Relaxed surfaces of LuS2 (Pnma)

Miller indices refer to the conventional cell with roughly a = 7.7 Å, b = 15.6 Å, c = 3.8 Å. A slab's termination, or an adsorbate's site, needn't be the most stable one. Unless it was free, the lattice is the bulk crystal's, which may come from another functional.

A (201) slab (32 Lu and 64 S atoms), relaxed in r2SCAN+rVV10:
96
Lattice="10.8388 0 0 0 15.4548 0 0 0 26.4486" pbc="T T F"
S 1.867 3.864 7.563
S 3.905 3.864 8.003
S 7.289 3.864 8.071
S 6.055 11.591 8.064
S 8.151 8.713 9.123
S 8.151 14.469 9.123
S 5.424 1.028 9.221
S 0.011 1.11 9.165
S 0.011 6.617 9.165
S 5.424 6.699 9.221
S 2.679 8.723 9.197
S 2.679 14.459 9.197
Lu 2.69 1.842 9.308
Lu 2.69 5.886 9.308
Lu 8.233 1.647 9.362
Lu 8.233 6.08 9.362
Lu 10.834 9.191 9.398
Lu 5.319 9.33 9.415
Lu 5.319 13.853 9.415
Lu 10.834 13.991 9.398
S 6.827 11.591 10.025
S 9.682 11.591 9.959
S 6.988 3.864 10.157
S 0.989 11.591 10.17
S 9.79 3.864 10.378
S 1.041 3.864 10.652
S 3.873 11.591 10.794
S 3.91 3.864 10.903
Lu 8.137 9.453 11.734
Lu 8.137 13.729 11.734
Lu 5.474 1.741 11.776
Lu 5.474 5.986 11.776
S 2.652 1.012 11.923
S 8.122 1.011 11.94
Lu 10.777 1.751 11.933
Lu 10.777 5.976 11.933
S 2.652 6.715 11.923
S 8.122 6.716 11.94
S 5.413 8.724 11.93
S 10.782 8.745 11.94
Lu 2.594 9.467 11.932
Lu 2.594 13.716 11.932
S 10.782 14.437 11.94
S 5.413 14.458 11.93
S 4.21 11.591 12.893
S 7.111 11.591 13
S 4.168 3.864 13.052
S 6.956 3.864 13.175
S 9.215 11.591 13.273
S 9.06 3.864 13.449
S 1.164 11.591 13.396
S 1.122 3.864 13.555
S 5.389 1.018 14.508
S 10.758 0.997 14.519
Lu 2.738 1.739 14.516
Lu 2.738 5.988 14.516
S 5.389 6.709 14.508
S 10.758 6.731 14.519
S 2.679 8.74 14.526
S 8.049 8.739 14.508
Lu 5.394 9.478 14.516
Lu 5.394 13.704 14.516
S 2.679 14.443 14.526
S 8.049 14.443 14.508
Lu 8.033 1.726 14.714
Lu 8.033 6.002 14.714
Lu 10.696 9.468 14.672
Lu 10.696 13.714 14.672
S 1.422 11.591 15.546
S 1.459 3.864 15.655
S 4.291 11.591 15.796
S 6.381 11.591 16.071
S 4.342 3.864 16.278
S 9.182 11.591 16.292
S 9.344 3.864 16.424
S 6.489 3.864 16.49
Lu 0.013 1.602 17.033
Lu 0.013 6.125 17.033
Lu 5.337 1.464 17.051
Lu 5.337 6.264 17.051
Lu 7.938 9.375 17.086
Lu 2.642 9.569 17.141
Lu 2.642 13.613 17.141
Lu 7.938 13.807 17.086
S 10.747 8.755 17.228
S 10.747 14.427 17.228
S 2.653 0.995 17.252
S 8.019 0.986 17.325
S 2.653 6.732 17.252
S 8.019 6.742 17.325
S 5.321 8.838 17.283
S 5.321 14.345 17.283
S 10.116 3.864 18.385
S 1.427 11.591 18.445
S 8.882 11.591 18.378
S 3.465 11.591 18.886

A (201) slab (32 Lu and 64 S atoms), relaxed in r2SCAN+rVV10 with the first 40 atoms held:
96
Lattice="10.8388 0 0 0 15.4548 0 0 0 25.8313" pbc="T T F"
S 5.392 1.001 11.534
Lu 2.768 1.732 11.498
Lu 2.768 5.996 11.498
S 5.392 6.726 11.534
S 2.685 8.729 11.537
Lu 5.432 9.459 11.452
Lu 5.432 13.723 11.452
S 2.685 14.454 11.537
S 10.761 1.001 11.585
S 10.761 6.726 11.585
S 8.054 8.729 11.587
Lu 10.679 9.459 11.624
Lu 10.679 13.723 11.624
S 8.054 14.454 11.587
Lu 8.014 1.732 11.669
Lu 8.014 5.996 11.669
S 1.422 3.864 12.587
S 1.483 11.591 12.621
S 4.302 3.864 12.731
S 4.336 11.591 12.792
S 6.386 3.864 13.039
S 6.42 11.591 13.101
S 9.239 3.864 13.21
S 9.3 11.591 13.244
S 2.668 1.001 14.244
Lu 0.043 1.732 14.207
Lu 0.043 5.996 14.207
S 2.668 6.726 14.244
S 10.8 8.729 14.247
Lu 2.708 9.459 14.162
Lu 2.708 13.723 14.162
S 10.8 14.454 14.247
S 8.037 1.001 14.294
S 8.037 6.726 14.294
S 5.33 8.729 14.297
Lu 7.954 9.459 14.333
Lu 7.954 13.723 14.333
S 5.33 14.454 14.297
Lu 5.29 1.732 14.379
Lu 5.29 5.996 14.379
S 2.008 11.591 7.401
S 4.417 3.864 7.742
S 4.074 11.591 7.736
S 0.639 3.864 7.753
S 8.116 1.12 8.756
S 8.116 6.608 8.756
S 5.436 8.702 8.82
S 5.436 14.48 8.82
S 2.672 0.984 8.876
S 2.672 6.744 8.876
S 10.769 8.794 8.889
S 10.769 14.389 8.889
Lu 10.756 1.64 9.048
Lu 5.478 1.689 8.989
Lu 5.478 6.038 8.989
Lu 10.756 6.087 9.048
Lu 8.092 9.189 9.048
Lu 2.612 9.386 9.015
Lu 2.612 13.796 9.015
Lu 8.092 13.993 9.048
S 6.982 11.591 9.695
S 9.108 11.591 9.718
S 4.188 3.864 9.843
S 1.082 3.864 9.9
S 4.194 11.591 9.86
S 7.001 3.864 10.027
S 9.103 3.864 10.231
S 1.173 11.591 10.553
S 9.549 3.864 15.279
S 1.619 11.591 15.6
S 3.721 11.591 15.804
S 9.64 11.591 15.931
S 6.528 3.864 15.971
S 6.534 11.591 15.988
S 1.614 3.864 16.114
S 3.74 3.864 16.136
Lu 2.63 1.462 16.783
Lu 8.11 1.658 16.816
Lu 8.11 6.069 16.816
Lu 2.63 6.265 16.783
Lu 5.244 9.417 16.842
Lu 10.804 9.368 16.783
Lu 5.244 13.766 16.842
Lu 10.804 13.815 16.783
S 10.792 1.066 16.943
S 10.792 6.661 16.943
S 5.286 0.975 17.011
S 5.286 6.752 17.011
S 8.05 8.711 16.956
S 8.05 14.471 16.956
S 2.606 8.847 17.075
S 2.606 14.335 17.075
S 6.648 3.864 18.095
S 6.305 11.591 18.089
S 10.083 11.591 18.079
S 8.714 3.864 18.431

A (010) slab (8 Lu and 16 S atoms), relaxed in r2SCAN+rVV10:
24
Lattice="3.8424 0 0 0 7.6435 0 0 0 30.6948" pbc="T T F"
S 0.518 3.207 7.756
S 3.36 5.037 7.774
Lu 2.638 2.992 9.626
Lu 2.941 6.537 9.909
S 0.991 0.81 10.084
S 0.987 4.793 10.644
S 2.888 2.737 12.417
S 2.972 6.684 12.559
Lu 0.953 0.939 13.118
Lu 1.196 4.738 13.286
S 0.639 2.851 15.314
S 3.235 4.545 15.322
S 2.528 0.723 15.373
S 1.282 6.673 15.381
Lu 0.726 0.916 17.409
Lu 0.968 4.761 17.576
S 2.791 2.862 18.136
S 2.876 6.558 18.277
S 0.934 0.971 20.051
S 0.93 4.631 20.611
Lu 2.823 2.715 20.786
Lu 3.126 6.814 21.069
S 2.403 1.216 22.921
S 1.403 7.029 22.939

A (111) slab (32 Lu and 64 S atoms), relaxed in r2SCAN+rVV10:
96
Lattice="8.5549 0 0 1.7258 15.8315 0 0 0 30.7261" pbc="T T F"
S 2.865 1.747 6.925
S 1.341 2.945 7.739
S 5.051 9.993 8.74
S 4.545 5.169 8.907
Lu 1.828 0.693 9
S 6.796 8.847 9.088
S 9.95 15.091 9.36
S 4.265 1.776 9.595
Lu 4.527 7.6 9.737
Lu 2.144 4.51 9.766
S 7.164 12.703 9.835
S 2.007 7.18 10.219
Lu 7.536 15.341 10.264
S 8.125 4.94 10.535
Lu 4.777 12.074 10.662
S 4.669 14.781 10.915
Lu 5.665 4.094 11.028
S 0.943 1.97 11.085
Lu 8.063 7.524 11.134
S 7.27 1.842 11.236
S 2.232 12.502 11.469
S 4.781 1.601 11.685
S 5.525 6.656 11.92
S 4.044 9.591 11.895
Lu 8.253 11.928 12.03
Lu 2.145 15.189 11.955
S 2.956 4.507 12.281
S 9.507 9.537 12.294
S 8.164 14.483 12.692
Lu 2.863 7.239 12.903
S 7.477 9.465 12.877
Lu 8.859 3.718 12.976
S 5.574 12.304 13.111
S 8.909 6.396 13.541
Lu 5.595 14.992 13.543
S 2.21 1.339 13.694
S 4.772 9.197 13.845
Lu 2.911 11.383 13.822
S 6.369 4.226 13.883
S 7.874 1.231 14.236
S 2.958 14.094 14.342
Lu 3.887 3.369 14.531
Lu 6.376 6.914 14.461
S 5.792 1.137 14.651
S 8.939 11.939 14.785
S 3.794 6.021 15.155
S 1.948 8.949 15.168
Lu 6.392 11.069 15.332
Lu 8.918 14.639 15.394
S 3.081 0.927 15.558
S 1.235 3.855 15.571
S 6.372 13.769 15.941
S 7.792 8.739 16.075
Lu 1.142 6.507 16.195
Lu 7.208 2.962 16.265
S 3.797 11.614 16.384
S 5.711 8.645 16.49
S 7.216 5.65 16.844
S 0.258 0.679 16.881
Lu 3.844 14.325 16.904
S 2.82 8.537 17.032
S 4.676 3.48 17.186
Lu 9.716 10.715 17.183
S 9.737 13.404 17.615
S 6.107 0.411 17.849
Lu 2.166 2.637 17.823
Lu 4.726 6.158 17.75
S 7.146 11.224 18.034
S 4.077 0.339 18.432
S 2.073 5.369 18.445
Lu 7.057 13.78 18.696
S 0.985 0.285 18.831
S 8.059 3.22 18.807
Lu 4.611 10.518 18.771
S 8.803 8.275 19.041
S 4.523 13.206 19.258
S 6.315 8.034 19.49
Lu 5.521 2.352 19.592
S 4.087 7.906 19.641
Lu 7.919 5.782 19.698
S 2.086 10.926 19.811
Lu 1.979 13.634 20.064
S 5.459 4.936 20.191
S 3.022 2.696 20.507
Lu 7.774 10.366 20.462
S 8.146 13.004 20.891
Lu 0.502 2.276 20.989
Lu 2.885 5.366 20.96
S 9.32 8.1 21.132
S 5.361 10.617 21.366
S 6.788 1.029 21.638
Lu 3.201 9.183 21.726
S 9.039 4.707 21.82
S 10.259 15.714 21.986
S 3.688 6.931 22.987
S 2.164 8.129 23.801
